Relaxed structures from a DFT study of interstitial O near the interface of amorphous SiO2 on amorphous InGaZnO4

They can include metastable forms and reference structures, such as a clean host or a free molecule. Learned potentials proposed many of the starting structures, and made any amorphous part.

A periodic cell (Ga20In20O151Si35Zn20, charge +1, net moment 1 μB), relaxed in r2SCAN:
246
Lattice="11 0 0 0 11 0 0 0 26.3236" pbc="T T T"
O 4.746 10.31 0.022
Si 9.304 10.118 0.108
O 7.613 9.998 0.173
O 6.722 1.925 0.416
O 9.74 0.575 0.525
Zn 0.471 5.782 0.531
O 1.546 7.495 0.485
Zn 8.849 2.198 0.641
O 4.652 3.788 0.563
Ga 6.262 0.189 0.694
O 2.203 2.535 0.689
O 2.099 10.441 0.785
In 5.409 5.824 0.9
O 9.567 6.036 0.955
O 6.642 7.494 1.138
O 9.988 9.044 1.15
Ga 0.894 8.729 1.839
In 8.634 7.556 1.881
Zn 3.02 3.902 1.96
In 1.908 1.041 2.136
O 9.034 3.317 2.202
O 1.1 4.774 2.164
O 5.985 10.821 2.457
O 4.33 5.435 2.677
Zn 4.587 9.4 2.668
O 2.709 8.464 2.804
Ga 10.696 3.693 2.857
O 10.959 7.532 3.075
O 0.713 10.236 3.111
O 0.399 2.026 3.182
O 5.98 2.869 3.176
O 3.458 10.953 3.325
O 3.101 2.548 3.438
Zn 7.848 2.562 3.473
O 8.143 8.541 3.647
Zn 3.697 7.013 3.725
Zn 7.364 10.271 3.732
Ga 5.59 4.553 3.784
Zn 0.872 5.988 3.833
O 7.052 5.664 3.932
In 4.959 1.256 3.99
O 8.481 0.838 4.148
Ga 2.23 9.823 4.105
O 5.128 8.266 4.26
In 10.567 0.561 4.408
O 10.411 4.694 4.447
In 9.946 8.223 4.777
Zn 6.839 7.437 4.887
O 2.437 6.229 4.954
Ga 2.473 2.214 5.169
O 6.141 10.875 5.217
O 1.549 0.625 5.432
O 4.815 4.604 5.448
In 8.455 4.946 5.375
O 7.326 3.165 5.583
O 10.202 2.4 5.729
O 2.601 9.121 5.714
O 10.136 10.008 5.741
O 4.139 1.781 5.922
O 8.617 6.979 5.875
Zn 4.971 9.336 5.972
O 0.218 7.159 6.12
In 7.649 1.081 6.197
O 1.886 3.671 6.155
Ga 3.196 5.019 6.269
Zn 0.057 4.067 6.414
Ga 1.945 7.598 6.521
O 9.788 1.544 6.712
Ga 5.668 3.585 6.787
O 6.202 7.996 6.927
O 9.522 4.873 7.304
In 1.97 10.611 7.297
O 3.147 6.492 7.419
Ga 9.965 6.784 7.472
O 6.131 1.891 7.562
O 4.208 10.168 7.575
Ga 4.515 0.983 7.718
O 6.624 4.958 7.691
Zn 9.873 10.112 7.675
O 3.986 3.99 7.809
O 7.842 10.701 7.831
Ga 7.432 8.844 8.011
Zn 5.388 6.537 8.117
O 9.203 8.308 8.238
O 1.623 8.71 8.194
O 2.776 1.335 8.382
O 0.275 0.096 8.55
O 8.636 2.284 8.482
Ga 2.557 3.153 8.612
Ga 7.957 4.033 8.644
O 0.362 6.305 8.732
O 0.692 3.385 8.808
Zn 10.44 1.796 9.062
Ga 7.037 1.214 9.239
In 2.296 7.051 9.415
O 4.44 7.549 9.5
O 5.156 0.642 9.63
Ga 10.783 4.835 9.606
O 6.844 8.886 9.755
In 4.801 9.555 9.78
O 6.819 3.079 9.909
O 8.941 4.974 9.908
Zn 0.913 9.633 9.976
O 3.337 3.106 10.383
Zn 5.176 3.835 10.557
O 3.218 5.729 10.736
O 6.13 5.669 10.724
O 2.897 10.082 10.727
O 7.742 0.525 10.81
In 3.159 1.098 10.904
O 10.327 10.233 10.911
In 8.393 9.469 11.025
O 1.36 8.039 11.132
O 9.838 2.354 11.222
O 0.447 4.969 11.321
Ga 7.901 5.737 11.297
Ga 4.706 6.665 11.35
Zn 2.284 4.287 11.563
O 8.86 7.251 11.712
In 7.786 2.418 11.777
Ga 10.628 0.779 11.897
O 1.299 1.551 11.891
O 4.771 8.441 12.044
O 5.686 2.544 12.248
In 0.215 6.874 12.416
Zn 10.385 3.83 12.508
O 7.817 4.42 12.604
In 2.709 8.915 12.729
O 3.592 1.14 13.002
O 7.607 9.424 12.974
O 4.582 5.608 13.117
O 2.223 6.845 13.428
O 9.921 0.007 13.458
O 5.916 0.128 13.52
Si 5.101 1.533 13.457
O 2.406 4.152 13.491
Ga 5.763 9.138 13.528
O 10.242 5.48 13.647
Zn 8.522 7.809 13.632
O 10.418 8.346 13.714
O 1.369 10.144 13.749
Zn 7.875 0.113 13.932
In 1.889 2.047 13.938
In 6.081 4.186 13.909
Si 3.129 5.577 13.93
O 8.204 2.025 13.985
O 10.806 2.641 13.986
Si 10.849 9.838 14.171
O 6.589 7.647 14.412
O 4.089 9.202 14.491
O 5.177 2.504 14.716
Si 9.473 2.504 14.914
Si 9.772 5.414 15.19
O 8.653 6.604 15.415
O 9.106 3.975 15.496
O 3.418 5.633 15.517
O 6.399 5.214 15.589
Si 6.994 6.67 15.652
O 10.387 9.968 15.736
O 2.096 1.992 15.917
O 9.785 1.516 16.149
O 0.047 5.651 16.129
Si 4.068 9.678 16.06
O 5.401 10.589 16.209
O 7.906 10.794 16.375
O 2.752 10.498 16.478
Si 9.524 10.995 16.633
Si 3.585 5.096 17.037
Si 2.457 0.987 17.098
O 4.393 3.719 17.055
O 6.663 7.357 17.069
O 4.256 8.455 17.084
Si 6.515 0.177 17.199
O 6.306 1.769 17.379
Si 0.58 5.507 17.637
O 2.087 4.921 17.652
Si 4.953 2.505 17.932
Si 5.264 7.48 17.886
O 3.772 1.398 17.975
O 4.444 6.099 17.985
O 1.236 0.916 18.158
O 9.876 10.783 18.181
O 0.578 7.008 18.253
O 10.57 4.569 18.493
O 6.49 10.49 18.663
Si 10.906 0.722 19.028
O 10.073 2.088 19.269
O 5.74 8.063 19.329
O 5.345 3.062 19.41
O 2.611 8.117 19.575
Si 1.162 7.399 19.695
Si 10.333 3.594 19.76
Si 5.879 9.602 19.868
O 4.353 9.977 20.286
O 0.282 0.051 20.438
O 3.122 4.019 20.401
O 1.344 6.044 20.547
O 0.174 8.418 20.47
O 0.651 3.531 20.681
Si 4.7 3.848 20.651
O 9.105 4.129 20.698
O 5.273 5.357 20.844
Si 3.344 8.841 20.834
Si 1.78 4.59 21.068
O 6.736 9.792 21.217
Si 0.62 9.742 21.307
O 4.068 7.675 21.718
O 2.193 9.599 21.68
O 4.941 3.02 22.019
Si 5.033 6.417 22.042
Si 8.816 3.978 22.281
O 6.504 6.966 22.39
O 7.519 3.064 22.538
O 1.941 4.732 22.663
O 10.842 9.834 22.701
Si 6.76 10.38 22.746
O 6.07 0.841 22.846
O 8.915 8.062 22.863
Si 6.092 2.439 22.985
O 10.144 3.41 23.003
O 8.556 5.424 23.045
O 8.341 10.633 23.057
Si 7.861 6.905 23.219
O 4.396 5.586 23.313
Si 9.445 9.514 23.397
O 6.108 9.375 23.81
Si 2.945 5.07 23.865
O 5.76 2.877 24.517
Si 10.574 3.429 24.568
O 2.374 6.343 24.709
O 0.751 2.351 24.807
O 2.994 3.702 24.751
O 7.57 6.945 24.827
O 2.825 9.092 25.044
O 9.705 9.513 24.985
O 2.994 0.927 25.094
O 10.916 4.928 25.14
O 9.152 3.165 25.343
Si 2.268 2.382 25.393
In 8.713 5.274 25.593
In 6.186 8.475 25.617
Si 2.755 7.583 25.68
Si 3.147 10.481 25.86
Si 5.95 3.234 26.079
O 4.305 7.306 26.177
O 6.885 4.57 26.289

A periodic cell (Ga20In20O151Si35Zn20, charge +2), relaxed in r2SCAN:
246
Lattice="11 0 0 0 11 0 0 0 26.3236" pbc="T T T"
Si 9.268 10.121 0.106
O 4.633 10.287 0.138
O 7.571 9.998 0.164
O 6.669 1.92 0.379
O 4.596 3.785 0.544
Zn 0.43 5.775 0.537
O 1.508 7.469 0.511
Ga 6.203 0.187 0.644
O 9.696 0.573 0.555
Zn 8.784 2.189 0.608
O 2.107 2.538 0.729
O 1.951 10.419 0.823
In 5.368 5.822 0.882
O 9.53 6.012 0.984
O 6.621 7.485 1.139
O 9.953 9.046 1.151
Ga 0.842 8.759 1.836
In 8.614 7.547 1.899
Zn 2.985 3.904 1.951
In 1.783 1.045 2.173
O 9.01 3.293 2.184
O 1.039 4.782 2.209
O 5.972 10.883 2.431
Zn 4.555 9.43 2.602
O 4.276 5.447 2.654
O 2.632 8.483 2.794
Ga 10.641 3.698 2.872
O 5.935 2.922 3.105
O 10.877 7.556 3.095
O 0.628 10.26 3.227
O 0.38 2.077 3.345
O 3.41 10.966 3.278
O 3.082 2.559 3.44
Zn 7.794 2.619 3.461
O 8.114 8.605 3.638
Zn 7.38 10.347 3.64
Zn 3.629 7.023 3.676
Ga 5.561 4.597 3.758
Zn 0.782 6.01 3.845
In 4.912 1.293 3.886
O 7.024 5.72 3.903
Ga 2.211 9.827 4.096
O 8.485 0.92 4.221
O 5.07 8.275 4.195
O 10.312 4.629 4.508
In 10.586 0.658 4.628
Zn 6.802 7.506 4.831
In 9.909 8.341 4.785
O 2.369 6.269 4.941
O 6.044 10.846 5.121
Ga 2.514 2.264 5.189
O 4.793 4.701 5.422
In 8.344 5.012 5.416
O 1.627 0.662 5.49
O 7.199 3.196 5.493
O 2.62 9.15 5.713
O 4.23 1.894 5.915
O 8.597 7.045 5.874
Zn 4.888 9.321 5.921
O 9.987 10.101 5.852
In 7.47 0.991 6.116
O 1.881 3.709 6.148
O 0.19 7.273 6.11
Ga 3.168 5.066 6.232
Zn 0.01 4.02 6.334
O 10.512 2.06 6.482
Ga 1.933 7.631 6.504
Ga 5.63 3.574 6.708
O 9.159 2.258 6.863
O 6.182 8.035 6.893
O 9.508 4.919 7.29
In 2.004 10.635 7.334
O 3.149 6.529 7.391
Ga 9.957 6.836 7.45
O 6.177 1.893 7.588
O 6.655 4.95 7.619
O 4.226 10.198 7.561
Ga 4.532 1.006 7.697
O 4.03 4.056 7.784
Zn 9.864 10.169 7.794
O 7.803 10.766 7.858
Zn 5.363 6.523 8.023
Ga 7.413 8.854 7.997
O 1.651 8.735 8.206
O 9.02 2.389 8.309
O 9.184 8.346 8.259
O 2.821 1.389 8.385
O 0.319 0.121 8.59
Ga 8.021 4.122 8.592
Ga 2.664 3.218 8.656
O 0.367 6.358 8.704
O 0.834 3.455 8.931
Ga 6.968 1.069 9.267
Zn 10.759 1.825 9.298
In 2.325 7.059 9.4
O 4.489 7.502 9.473
O 5.149 0.61 9.644
Ga 10.848 4.899 9.618
O 6.855 8.913 9.746
O 7.035 2.973 9.808
In 4.806 9.505 9.8
O 9.001 4.963 9.912
Zn 0.955 9.603 10.003
O 3.476 3.099 10.4
Zn 5.353 3.726 10.557
O 6.176 5.579 10.707
O 3.214 5.731 10.716
O 2.932 10.065 10.729
O 7.817 0.472 10.779
In 3.211 1.086 10.893
O 10.365 10.186 10.925
In 8.432 9.4 11.044
O 1.407 8.016 11.147
O 9.932 2.286 11.166
O 0.496 4.971 11.339
Ga 7.943 5.705 11.303
Ga 4.742 6.598 11.317
Zn 2.352 4.265 11.551
O 8.858 7.234 11.71
In 7.887 2.341 11.772
Ga 10.695 0.708 11.94
O 1.348 1.52 11.861
O 4.816 8.386 12.021
O 5.78 2.465 12.175
Zn 10.446 3.814 12.498
In 0.305 6.843 12.464
O 7.879 4.355 12.573
In 2.762 8.888 12.738
O 3.644 1.134 12.979
O 7.652 9.388 12.996
O 4.63 5.553 13.088
Si 5.167 1.498 13.412
O 2.29 6.817 13.435
O 5.954 0.084 13.497
O 2.442 4.126 13.479
Ga 5.805 9.084 13.519
O 9.95 10.96 13.476
O 10.262 5.458 13.639
Zn 8.564 7.767 13.649
O 10.46 8.305 13.724
O 1.398 10.117 13.735
In 1.948 2.029 13.934
O 10.844 2.589 13.939
In 6.158 4.165 13.901
Si 3.188 5.538 13.927
Zn 7.891 0.06 14.009
O 8.254 1.975 13.956
Si 10.887 9.797 14.188
O 6.618 7.59 14.404
O 4.131 9.169 14.478
O 5.249 2.484 14.657
Si 9.521 2.46 14.891
Si 9.805 5.38 15.189
O 8.686 6.567 15.42
O 9.149 3.93 15.467
O 3.477 5.6 15.507
O 6.446 5.171 15.594
Si 7.026 6.633 15.661
O 10.416 9.922 15.749
O 2.12 1.959 15.909
O 9.834 1.474 16.122
O 0.085 5.615 16.115
Si 4.102 9.646 16.053
O 5.434 10.559 16.198
O 7.93 10.783 16.357
O 2.782 10.467 16.456
Si 9.554 10.963 16.634
O 4.408 3.678 17.032
Si 3.618 5.066 17.034
Si 2.476 0.949 17.092
O 6.692 7.33 17.068
O 4.286 8.421 17.073
Si 6.535 0.151 17.204
O 6.319 1.741 17.386
O 2.115 4.911 17.64
Si 0.605 5.487 17.633
Si 4.963 2.478 17.936
Si 5.292 7.45 17.889
O 3.787 1.364 17.972
O 4.484 6.062 17.98
O 1.246 0.87 18.138
O 0.581 6.99 18.24
O 9.882 10.761 18.183
O 10.591 4.548 18.479
O 6.507 10.456 18.663
Si 10.919 0.704 19.023
O 10.088 2.073 19.24
O 5.757 8.037 19.332
O 5.334 3.06 19.406
O 2.601 8.09 19.573
Si 10.338 3.575 19.748
Si 1.144 7.387 19.692
Si 5.878 9.576 19.873
O 4.345 9.945 20.268
O 0.29 0.05 20.439
O 3.111 4.048 20.387
O 0.159 8.419 20.453
Si 4.684 3.849 20.645
O 1.3 6.035 20.554
O 0.648 3.51 20.679
O 9.1 4.105 20.674
Si 3.331 8.819 20.83
O 5.281 5.346 20.866
Si 1.762 4.586 21.068
O 6.711 9.776 21.236
Si 0.61 9.733 21.304
O 4.046 7.655 21.724
O 2.183 9.581 21.677
O 4.902 3.003 22.005
Si 5.011 6.402 22.062
Si 8.794 3.972 22.256
O 6.468 6.977 22.43
O 7.487 3.071 22.514
O 1.919 4.715 22.666
O 10.823 9.829 22.694
O 6.049 0.845 22.846
Si 6.733 10.382 22.758
O 8.893 8.064 22.867
Si 6.063 2.443 22.968
O 10.115 3.401 22.995
O 8.54 5.422 23.009
O 8.314 10.63 23.068
Si 7.852 6.894 23.212
O 4.364 5.568 23.33
Si 9.427 9.515 23.395
O 6.061 9.41 23.847
Si 2.91 5.05 23.876
O 5.719 2.897 24.493
Si 10.524 3.419 24.562
O 2.338 6.322 24.727
O 0.687 2.331 24.828
O 2.931 3.682 24.773
O 7.571 6.93 24.827
O 9.685 9.525 24.987
O 2.749 9.084 25.086
O 2.923 0.911 25.168
O 10.87 4.911 25.155
O 9.091 3.16 25.322
Si 2.196 2.374 25.426
In 8.679 5.264 25.609
In 6.181 8.441 25.608
Si 2.708 7.564 25.696
Si 3.046 10.46 25.921
Si 5.897 3.237 26.057
O 4.271 7.308 26.177
O 6.84 4.565 26.293

A periodic cell (Ga20In20O151Si35Zn20, charge +1, net moment 1 μB), relaxed in r2SCAN:
246
Lattice="11 0 0 0 11 0 0 0 26.3236" pbc="T T T"
O 4.76 10.293 0.006
Si 9.308 10.092 0.125
O 7.619 9.97 0.185
O 6.724 1.902 0.418
Zn 0.455 5.764 0.536
O 1.543 7.471 0.487
O 9.742 0.548 0.552
Zn 8.848 2.172 0.631
O 4.652 3.764 0.561
Ga 6.269 0.164 0.7
O 2.201 2.525 0.691
O 2.123 10.439 0.781
In 5.4 5.802 0.896
O 9.551 6.018 0.958
O 6.619 7.481 1.148
O 9.986 9.012 1.166
Ga 0.898 8.686 1.848
In 8.608 7.538 1.875
Zn 3.024 3.883 1.96
In 1.919 1.028 2.14
O 9.022 3.29 2.203
O 1.073 4.737 2.17
O 5.98 10.784 2.458
O 4.329 5.412 2.679
Zn 4.581 9.373 2.665
O 2.722 8.445 2.806
Ga 10.684 3.641 2.858
O 10.976 7.48 3.085
O 0.735 10.204 3.071
O 0.387 1.985 3.194
O 5.966 2.845 3.164
O 3.466 10.94 3.32
Zn 7.829 2.497 3.446
O 3.08 2.553 3.453
Zn 3.699 6.997 3.735
O 8.146 8.5 3.662
Ga 5.58 4.524 3.788
Zn 0.888 5.934 3.823
Zn 7.328 10.214 3.766
O 7.047 5.627 3.944
In 4.971 1.225 3.993
O 8.462 0.769 4.104
Ga 2.234 9.818 4.111
In 10.55 0.469 4.337
O 5.135 8.245 4.277
O 10.413 4.569 4.505
In 9.945 8.145 4.785
O 2.448 6.17 4.938
Zn 6.828 7.394 4.907
Ga 2.494 2.209 5.193
O 6.131 10.866 5.238
O 1.581 0.605 5.374
In 8.419 4.915 5.416
O 4.827 4.59 5.471
O 7.307 3.12 5.561
O 2.582 9.069 5.706
O 10.33 9.916 5.715
O 4.182 1.822 5.907
O 9.789 1.84 5.925
O 8.6 6.948 5.891
Zn 4.987 9.293 5.995
O 0.202 7.024 6.117
In 7.671 1.084 6.245
O 1.974 3.651 6.297
Ga 3.244 5.05 6.294
Zn 0.134 4.178 6.366
Ga 1.892 7.578 6.544
O 10.69 2.22 6.813
Ga 5.69 3.559 6.784
O 6.211 7.936 6.959
O 9.539 4.824 7.293
In 1.936 10.573 7.251
O 3.027 6.443 7.451
Ga 9.974 6.718 7.519
O 6.113 1.854 7.583
Zn 9.932 9.999 7.633
O 4.211 10.153 7.565
O 8.013 10.571 7.61
Ga 4.482 0.972 7.682
O 6.703 4.928 7.652
O 4.085 3.963 7.947
Ga 7.478 8.831 7.949
O 2.73 1.315 8.227
O 1.573 8.69 8.182
O 9.219 8.224 8.277
O 8.531 2.205 8.441
Zn 5.692 6.593 8.4
O 0.255 0.07 8.496
Ga 2.482 3.1 8.53
Ga 8 3.99 8.643
O 0.368 6.252 8.765
Zn 10.367 1.763 8.923
O 0.672 3.338 8.921
Ga 6.888 1.406 9.351
In 2.303 7.016 9.42
O 4.378 7.621 9.496
O 5.07 0.696 9.644
Ga 10.811 4.791 9.677
O 6.836 8.989 9.676
In 4.769 9.604 9.755
O 6.681 3.241 9.921
Zn 4.929 4.117 9.936
O 8.967 4.931 9.921
Zn 0.915 9.65 9.98
O 3.241 3.047 10.309
O 6.228 5.982 10.448
O 3.427 5.594 10.6
O 2.859 10.122 10.734
O 7.685 0.631 10.817
O 10.324 10.314 10.884
In 3.179 1.123 10.993
In 8.373 9.573 10.962
O 1.383 8.021 11.107
Ga 7.913 5.81 11.234
O 9.797 2.435 11.31
Ga 4.755 6.718 11.342
O 0.533 5.004 11.357
Zn 2.359 4.27 11.541
O 8.923 7.287 11.669
In 7.743 2.558 11.809
Ga 10.616 0.849 11.903
O 1.296 1.599 11.96
O 4.767 8.488 12.042
O 5.707 2.468 12.341
In 0.173 6.904 12.397
Zn 10.522 3.822 12.553
O 7.647 4.563 12.565
In 2.708 8.939 12.736
O 7.595 9.456 12.894
O 3.601 1.077 13.075
O 4.583 5.69 13.076
O 2.212 6.861 13.396
O 9.92 0.029 13.451
Si 5.109 1.506 13.542
O 2.459 4.164 13.471
Ga 5.76 9.167 13.541
O 10.218 5.48 13.633
Zn 8.506 7.847 13.579
O 5.931 0.106 13.658
O 10.402 8.366 13.716
O 1.361 10.148 13.754
Zn 7.901 0.155 13.859
In 5.982 4.183 13.889
Si 3.134 5.614 13.907
In 1.917 2.056 13.993
O 8.219 2.073 13.988
O 10.838 2.664 14.067
Si 10.839 9.857 14.172
O 6.608 7.688 14.384
O 4.075 9.195 14.509
O 5.102 2.512 14.78
Si 9.472 2.532 14.947
Si 9.755 5.436 15.182
O 8.64 6.625 15.4
O 9.097 4.002 15.522
O 6.37 5.242 15.541
O 3.437 5.643 15.492
Si 6.983 6.688 15.621
O 10.379 9.993 15.736
O 2.08 2.02 15.972
O 0.034 5.684 16.118
Si 4.047 9.679 16.077
O 9.752 1.531 16.179
O 5.38 10.575 16.26
O 7.896 10.783 16.404
O 2.736 10.516 16.484
Si 9.507 0.002 16.647
Si 3.587 5.106 17.021
O 6.636 7.379 17.033
Si 2.455 0.995 17.132
O 4.386 3.727 17.065
O 4.212 8.45 17.098
Si 6.512 0.176 17.219
O 6.306 1.771 17.381
O 2.082 4.942 17.621
Si 0.573 5.521 17.623
Si 4.956 2.511 17.934
Si 5.252 7.488 17.875
O 3.777 1.403 17.998
O 4.445 6.1 17.978
O 1.246 0.911 18.203
O 9.881 10.78 18.189
O 0.573 7.014 18.259
O 10.575 4.571 18.482
O 6.496 10.508 18.694
Si 10.899 0.72 19.046
O 10.066 2.09 19.274
O 5.741 8.067 19.317
O 5.359 3.07 19.41
O 2.61 8.12 19.583
Si 1.163 7.399 19.7
Si 10.334 3.599 19.752
Si 5.884 9.598 19.877
O 4.36 9.973 20.303
O 3.125 4.011 20.398
O 0.255 0.05 20.463
O 1.353 6.042 20.548
O 0.175 8.413 20.481
Si 4.704 3.847 20.649
O 0.652 3.531 20.672
O 9.112 4.14 20.698
O 5.269 5.358 20.848
Si 3.343 8.842 20.843
Si 1.784 4.585 21.062
O 6.744 9.768 21.228
Si 0.615 9.738 21.319
O 4.066 7.674 21.728
O 2.192 9.604 21.685
O 4.948 3.017 22.019
Si 5.03 6.415 22.047
Si 8.82 3.972 22.278
O 6.503 6.958 22.398
O 7.527 3.052 22.532
O 1.943 4.717 22.66
O 10.847 9.816 22.72
O 6.077 0.83 22.84
Si 6.764 10.366 22.751
O 8.917 8.046 22.881
Si 6.099 2.428 22.979
O 10.148 3.402 23.002
O 8.552 5.41 23.059
O 8.343 10.617 23.076
Si 7.858 6.893 23.23
O 4.394 5.581 23.319
Si 9.449 9.498 23.413
O 6.104 9.366 23.816
Si 2.942 5.061 23.862
O 5.77 2.861 24.514
Si 10.577 3.413 24.566
O 2.363 6.335 24.702
O 0.755 2.337 24.807
O 2.993 3.697 24.755
O 7.561 6.93 24.838
O 2.826 9.079 25.044
O 9.714 9.496 25.001
O 3.007 0.922 25.09
O 10.912 4.911 25.147
O 9.154 3.142 25.34
Si 2.272 2.372 25.393
In 8.709 5.253 25.588
In 6.174 8.461 25.618
Si 2.749 7.57 25.676
Si 3.158 10.472 25.852
Si 5.952 3.211 26.078
O 4.297 7.284 26.175
O 6.886 4.548 26.296

A periodic cell (Ga20In20O151Si35Zn20, charge -1, net moment 1 μB), relaxed in r2SCAN:
246
Lattice="11 0 0 0 11 0 0 0 26.3236" pbc="T T T"
O 6.91 4.536 0.102
O 4.73 10.23 0.068
O 7.587 9.955 0.16
O 6.53 1.903 0.513
O 4.617 3.898 0.544
O 1.577 7.442 0.549
Zn 0.49 5.722 0.619
Ga 6.248 0.156 0.718
O 2.382 2.458 0.666
O 2.079 10.347 0.791
Zn 9.565 2.102 0.89
O 9.618 6.152 0.928
In 5.448 5.828 1.021
O 6.691 7.481 1.175
O 9.995 9.176 1.179
In 8.691 7.64 1.895
Ga 0.953 8.766 1.873
Zn 3.037 3.883 1.982
In 1.938 1 2.112
O 9.115 3.461 2.221
O 1.125 4.708 2.247
O 0.029 1.745 2.332
O 6.014 10.8 2.49
Zn 4.609 9.396 2.701
O 4.294 5.448 2.753
O 2.703 8.479 2.866
Ga 10.808 3.541 3.05
O 10.931 7.568 3.061
Zn 7.765 2.635 3.197
O 5.9 2.914 3.231
O 0.716 10.213 3.204
O 3.484 10.942 3.312
O 3.007 2.509 3.45
O 8.136 8.625 3.639
Zn 0.809 6.008 3.823
Zn 3.646 7.032 3.798
Zn 7.43 10.397 3.781
Ga 5.548 4.593 3.876
O 6.984 5.732 3.941
O 8.499 1.043 4.085
In 4.92 1.274 4.06
Ga 2.246 9.883 4.208
O 5.127 8.273 4.282
In 10.601 0.712 4.378
O 10.31 4.846 4.466
O 0.5 2.631 4.641
In 9.947 8.333 4.757
Zn 6.853 7.521 4.872
O 2.368 6.175 4.992
Ga 2.305 2.225 5.202
O 6.206 10.976 5.258
O 1.637 0.432 5.434
In 8.416 5.057 5.365
O 4.757 4.618 5.531
O 7.275 3.315 5.628
O 9.899 10.173 5.644
O 2.74 9.03 5.737
O 4.025 1.798 5.932
O 8.617 7.078 5.873
Zn 5.014 9.384 5.968
In 7.816 1.268 6.185
Zn 10.889 3.781 6.2
O 0.192 7.361 6.16
Ga 3.153 5.031 6.327
O 9.9 2.012 6.505
O 1.934 3.628 6.567
Ga 1.947 7.589 6.551
Ga 5.74 3.683 6.837
O 6.229 8.068 6.953
O 9.518 4.901 7.295
In 2.086 10.568 7.316
O 6.156 1.933 7.521
O 3.045 6.439 7.49
Ga 9.972 6.808 7.475
Zn 9.9 10.121 7.576
O 4.275 10.23 7.58
Ga 4.527 1.069 7.689
O 6.685 5.083 7.716
O 7.89 10.812 7.815
O 4.169 3.973 8.02
Ga 7.466 8.971 7.961
O 9.212 8.364 8.241
O 1.668 8.721 8.241
Zn 5.623 6.674 8.329
O 0.316 0.073 8.412
O 2.782 1.334 8.397
O 8.648 2.332 8.42
Zn 10.523 1.816 8.456
Ga 2.486 3.161 8.487
Ga 8.058 4.117 8.576
O 0.326 6.331 8.779
O 0.656 3.345 8.949
Ga 7.035 1.276 9.213
In 2.28 7.052 9.441
O 4.398 7.647 9.503
O 5.17 0.717 9.622
Ga 10.792 4.827 9.647
O 6.839 8.962 9.702
In 4.79 9.641 9.75
O 6.794 3.183 9.831
Zn 5.033 4.06 9.922
O 8.954 5.001 9.936
Zn 0.929 9.679 9.952
O 3.268 3.147 10.321
O 6.148 5.872 10.527
O 3.288 5.724 10.699
O 2.888 10.158 10.729
O 7.763 0.626 10.8
O 10.338 10.33 10.832
In 3.149 1.181 10.887
In 8.412 9.544 10.933
O 1.363 8.087 11.146
Ga 7.874 5.822 11.245
O 9.754 2.519 11.396
O 0.484 5.035 11.356
Ga 4.712 6.725 11.351
Zn 2.313 4.296 11.545
In 7.712 2.593 11.721
O 8.881 7.307 11.678
Ga 10.572 0.907 11.788
O 1.27 1.619 11.906
O 4.755 8.491 12.059
O 5.697 2.513 12.3
In 0.179 6.92 12.402
Zn 10.473 3.871 12.588
O 7.658 4.577 12.588
In 2.695 8.976 12.716
O 7.577 9.473 12.862
O 3.578 1.127 13.004
O 4.556 5.698 13.114
O 9.923 0.074 13.377
O 2.186 6.889 13.439
Si 5.081 1.541 13.486
O 2.409 4.182 13.484
Ga 5.751 9.195 13.528
O 5.9 0.136 13.611
Zn 8.499 7.881 13.583
Zn 7.891 0.216 13.673
O 10.206 5.526 13.666
O 10.388 8.412 13.683
O 1.361 10.191 13.763
In 1.874 2.042 13.942
In 5.982 4.205 13.874
Si 3.099 5.622 13.919
O 8.184 2.087 13.995
O 10.822 2.7 14.113
Si 10.822 9.912 14.122
O 6.627 7.747 14.423
O 4.067 9.216 14.506
O 5.082 2.532 14.739
Si 9.435 2.538 14.949
Si 9.73 5.438 15.206
O 8.638 6.642 15.447
O 9.044 4.013 15.521
O 6.347 5.279 15.532
O 3.393 5.644 15.514
Si 6.98 6.714 15.638
O 10.343 10.037 15.683
O 2.076 1.99 15.933
Si 4.038 9.68 16.073
O 9.695 1.548 16.202
O 0.012 5.625 16.157
O 5.366 10.581 16.267
O 2.722 10.497 16.503
O 7.88 10.746 16.488
Si 9.483 0.007 16.641
Si 3.572 5.099 17.029
Si 2.446 0.992 17.111
O 4.4 3.735 17.071
O 6.626 7.375 17.067
O 4.203 8.446 17.091
Si 6.49 0.172 17.241
O 6.3 1.773 17.377
O 2.078 4.895 17.651
Si 0.561 5.454 17.653
Si 4.95 2.506 17.93
Si 5.23 7.488 17.885
O 3.768 1.405 17.977
O 4.415 6.104 17.991
O 1.255 0.927 18.209
O 9.92 10.74 18.165
O 0.543 6.951 18.284
O 10.581 4.494 18.525
O 6.417 10.534 18.731
Si 10.918 0.668 19.048
O 10.071 2.019 19.324
O 5.701 8.077 19.33
O 5.346 3.031 19.419
O 2.574 8.084 19.594
Si 1.144 7.331 19.72
Si 10.343 3.527 19.801
Si 5.819 9.605 19.905
O 4.287 9.953 20.326
O 0.278 10.957 20.445
O 3.127 3.914 20.484
O 1.373 5.967 20.54
O 0.144 8.323 20.514
O 0.661 3.465 20.722
Si 4.717 3.787 20.684
O 9.129 4.058 20.752
O 5.249 5.315 20.832
Si 3.306 8.79 20.865
Si 1.787 4.525 21.116
Si 0.581 9.656 21.342
O 6.665 9.784 21.259
O 4.053 7.622 21.719
O 2.15 9.513 21.733
O 5.02 2.964 22.04
Si 5.017 6.362 22.044
Si 8.843 3.878 22.338
O 6.487 6.891 22.392
O 7.587 2.903 22.558
O 1.916 4.726 22.704
O 10.782 9.747 22.721
O 8.881 7.919 22.783
Si 6.71 10.31 22.813
O 6.054 0.784 22.985
Si 6.134 2.388 23.058
O 10.169 3.353 23.086
O 8.51 5.306 23.073
O 8.3 10.494 23.11
Si 7.834 6.786 23.24
O 4.387 5.523 23.3
Si 9.389 9.342 23.392
O 6.033 9.278 23.829
Si 2.962 4.992 23.895
O 5.831 2.939 24.55
Si 10.619 3.408 24.653
O 3.065 3.569 24.671
O 2.433 6.231 24.803
O 7.547 6.851 24.838
O 0.796 2.319 24.861
O 9.597 9.171 24.976
O 2.986 0.804 25.069
O 2.829 8.99 25.058
O 10.987 4.912 25.182
Si 2.331 2.292 25.384
O 9.259 3.138 25.518
In 8.724 5.199 25.719
Si 2.781 7.502 25.748
In 6.194 8.415 25.656
Si 3.145 10.38 25.875
Si 5.935 3.239 26.148
O 4.333 7.27 26.246
O 9.71 0.539 26.259
Si 9.275 10.046 26.31
